Relaxed point defects in Tl3Al5O12 (Ia-3d)

Each is one defect in a periodic cell, named by the atoms that it adds and removes. Nearby atoms may have rearranged, and its site needn't be the most stable one. Unless it was free, the lattice is the bulk crystal's, which may come from another functional.

One O vacancy (Al20O47Tl12), relaxed in r2SCAN:
79
Lattice="6.0295 6.0295 -6.0295 6.0295 6.0295 6.0295 6.0295 -6.0295 6.0295" pbc="T T T"
Al 6.018 6.013 -6
O 7.227 3.539 -3.373
Tl 7.55 6.045 -3.095
Al 9.03 3.032 -3.02
O 9.353 4.859 -2.426
O 5.702 5.424 -1.93
Tl 6.046 2.949 -1.521
O 8.477 2.651 -1.227
O 3.561 3.343 -1.239
O 9.584 8.635 -1.195
O 7.762 6.368 -0.406
O 11.497 4.23 -0.317
Al 5.966 5.953 -0.235
Tl 2.999 1.526 0.029
Al 9.075 1.498 -0.02
Tl 9.035 4.514 0.006
Al 12.048 6.028 0.01
Al 8.998 7.535 0.054
O 5.499 1.807 0.339
O 6.533 4.289 0.412
O 7.838 0.356 0.538
O 11.413 10.284 0.461
O 10.249 6.391 0.581
O 1.799 -0.374 0.667
O 9.603 2.655 1.213
Al 6.04 3.005 1.523
Tl 12.068 3.018 1.522
Al 12.016 9.03 1.523
O 5.637 -0.505 1.769
O 11.678 0.635 1.76
O 12.443 5.49 1.799
O 9.392 -1.234 2.433
O 3.386 1.25 2.424
O 8.671 4.774 2.47
O 7.278 2.424 2.646
O 10.787 8.431 2.642
O 4.82 3.486 2.683
Al 10.54 -0.011 2.935
Al 4.502 0.023 3.02
Tl 7.542 0.024 3.025
Al 9.066 2.972 3.022
Al 15.083 3.037 3.033
Tl 10.569 6.041 2.987
Al 13.63 6.028 3.012
Al 7.584 5.885 3.239
O 7.257 -2.381 3.41
O 13.291 2.414 3.404
O 10.849 3.551 3.389
O 8.58 7.26 3.508
O 9.442 1.202 3.567
O 14.725 4.794 3.602
O 5.648 0.539 4.247
O 12.451 6.596 4.223
Al 6.049 -2.987 4.543
Tl 5.99 2.989 4.543
Al 12.064 2.982 4.546
O 6.607 5.239 4.473
O 8.552 3.32 4.831
O 10.222 5.713 5.421
O 16.348 6.423 5.443
O 7.792 -0.359 5.467
O 6.64 -4.258 5.622
O 12.558 4.26 5.652
O 11.58 1.755 5.753
Al 9.017 -1.514 5.983
Al 9.028 4.535 6.024
Tl 15.101 4.54 5.963
Al 12.067 6.053 6
Tl 9.024 1.51 6.072
O 10.277 -0.363 6.393
O 6.554 1.808 6.38
O 8.477 -2.612 7.26
O 14.415 2.665 7.26
O 9.612 3.438 7.268
Tl 12.009 3.198 7.56
O 8.686 1.25 8.435
Tl 10.8 0.108 8.855
Al 15.032 3.018 9.025
O 10.836 2.637 9.407
